Relaxed surfaces of Ag2ZnGeS4 (P-42m)

Miller indices refer to the conventional cell with roughly a = 5.3 Å, c = 6.1 Å. A slab's termination, or an adsorbate's site, needn't be the most stable one. Unless it was free, the lattice is the bulk crystal's, which may come from another functional.

A (001) slab (6 Ag, 3 Ge, 12 S and 3 Zn atoms), relaxed in r2SCAN:
24
Lattice="5.3126 0 0 0 5.3126 0 0 0 32.6183" pbc="T T F"
Ag 0 2.656 8.246
S 3.662 1.177 8.889
S 1.65 4.136 8.889
Zn 0 0 10.173
Ge 2.656 2.656 10.266
S 1.306 1.412 11.559
S 4.007 3.9 11.559
Ag 2.656 0 13.178
Ag 0 2.656 13.37
S 3.902 1.338 14.989
S 1.411 3.975 14.989
Zn 0 0 16.309
Ge 2.656 2.656 16.309
S 1.338 1.411 17.629
S 3.975 3.902 17.629
Ag 2.656 0 19.248
Ag 0 2.656 19.441
S 3.9 1.306 21.059
S 1.412 4.007 21.059
Zn 0 0 22.445
Ge 2.656 2.656 22.352
S 1.177 1.65 23.729
S 4.136 3.662 23.729
Ag 2.656 0 24.372

A (001) slab (6 Ag, 3 Ge, 12 S and 3 Zn atoms), relaxed in r2SCAN with the first 12 atoms held:
24
Lattice="5.3126 0 0 0 5.3126 0 0 0 30.9016" pbc="T T F"
Ag 2.656 0 11.556
Ag 0 2.656 11.556
S 3.939 1.374 13.273
S 1.374 3.939 13.273
Zn 0 0 14.592
Ge 2.656 2.656 14.592
S 1.374 1.374 15.912
S 3.939 3.939 15.912
Ag 2.656 0 17.629
Ag 0 2.656 17.629
S 3.939 1.374 19.346
S 1.374 3.939 19.346
S 3.914 1.398 7.27
S 1.398 3.914 7.27
Zn 0 0 8.487
Ge 2.656 2.656 8.553
S 1.361 1.361 9.93
S 3.952 3.952 9.93
Ge 2.656 2.656 20.644
Zn 0 0 20.67
S 1.378 1.378 22.022
S 3.934 3.934 22.022
Ag 2.656 0 23.678
Ag 0 2.656 23.678

A (110) slab (6 Ag, 3 Ge, 12 S and 3 Zn atoms), relaxed in r2SCAN:
24
Lattice="6.0728 0 0 0 7.5131 0 0 0 25.6697" pbc="T T F"
S 1.225 0.21 7.164
Ag 3.027 6.433 7.862
S 4.668 1.67 8.854
S 4.959 5.554 8.878
Ge 0.128 0.004 8.989
Zn 5.766 3.502 9.519
Ag 3.159 5.652 10.739
Ag 3.106 1.705 10.83
S 1.307 7.423 10.922
S 1.358 3.681 11.049
S 4.724 1.889 12.835
Ge 0.01 3.686 12.835
S 4.692 5.471 12.835
Zn 6.033 7.43 12.835
S 1.358 3.681 14.621
S 1.307 7.423 14.748
Ag 3.106 1.705 14.84
Ag 3.159 5.652 14.93
Zn 5.766 3.502 16.151
Ge 0.128 0.004 16.68
S 4.668 1.67 16.816
S 4.959 5.554 16.791
Ag 3.027 6.433 17.808
S 1.225 0.21 18.506

A (101) slab (12 Ag, 6 Ge, 24 S and 6 Zn atoms), relaxed in r2SCAN:
48
Lattice="8.0686 0 0 0 10.6252 0 0 0 26.3955" pbc="T T F"
S 2.695 1.791 7.094
S 2.465 7.03 7.216
Ag 1.365 0.042 7.833
Zn 2.944 5.128 8.129
S 4.591 9.28 8.804
S 4.663 3.813 8.898
Ge 2.799 8.035 9.149
Ge 2.891 2.398 9.159
S 1.227 4.007 9.323
Ag 6.959 3.182 9.528
S 0.792 9.08 9.465
Ag 6.317 7.994 9.825
Ag 5.205 5.203 10.953
S 3.087 6.686 10.985
Ag 5.152 10.398 10.998
S 3.002 1.221 11.059
Zn 1.037 10.565 11.238
S 7.219 1.37 11.274
Zn 1.238 5.301 11.278
S 7.338 6.577 11.501
Ge 7.364 2.631 13.118
Ag 3.372 2.604 13.18
S 1.158 3.895 13.151
S 5.543 3.935 13.201
Ag 3.344 7.917 13.215
S 1.173 9.248 13.195
S 5.558 9.208 13.245
Ge 7.421 7.944 13.278
S 7.447 1.265 14.894
S 7.565 6.682 15.122
Zn 5.478 10.614 15.117
Zn 5.679 5.252 15.157
S 3.714 6.534 15.337
S 3.629 1.373 15.41
Ag 1.564 5.086 15.398
Ag 1.511 10.516 15.442
Ag 0.399 2.681 16.571
S 5.924 3.767 16.931
Ag 7.826 8.494 16.868
S 5.489 9.32 17.073
Ge 3.917 2.723 17.246
Ge 3.825 7.711 17.237
S 2.053 9.126 17.498
S 2.125 3.967 17.592
Zn 3.772 10.44 18.267
Ag 5.351 5.355 18.562
S 4.251 1.717 19.18
S 4.021 7.104 19.302

A (111) slab (8 Ag, 4 Ge, 16 S and 4 Zn atoms), relaxed in r2SCAN with the first 12 atoms held:
32
Lattice="7.5131 0 0 3.7566 7.1407 0 0 0 27.0693" pbc="T T F"
Zn 3.757 3.188 11.243
Ge 7.513 3.188 11.243
Ag 5.635 6.759 11.243
Ag 9.391 6.759 11.243
S 7.513 3.356 13.48
S 3.757 3.289 13.589
S 1.943 0.09 13.743
S 5.57 0.09 13.743
Ge 3.757 1.212 14.438
Zn 7.513 1.212 14.438
Ag 5.635 4.782 14.438
Ag 9.391 4.782 14.438
S 7.513 0.258 7.101
S 5.533 4.352 7.084
S 9.493 4.352 7.084
Ag 1.459 2.065 7.945
Ag 6.055 2.065 7.945
Ge 3.757 5.395 8.045
Zn 7.513 4.726 8.146
S 3.757 5.341 10.306
S 7.513 5.25 10.387
S 1.816 2.076 10.514
S 5.697 2.076 10.514
S 7.513 1.253 16.731
S 3.757 1.416 16.66
S 5.545 5.266 17.043
S 9.481 5.266 17.043
Ag 1.739 2.897 17.209
Ag 5.775 2.897 17.209
Zn 7.513 6.341 17.168
Ge 3.757 6.461 17.966
S 3.757 6.766 19.986
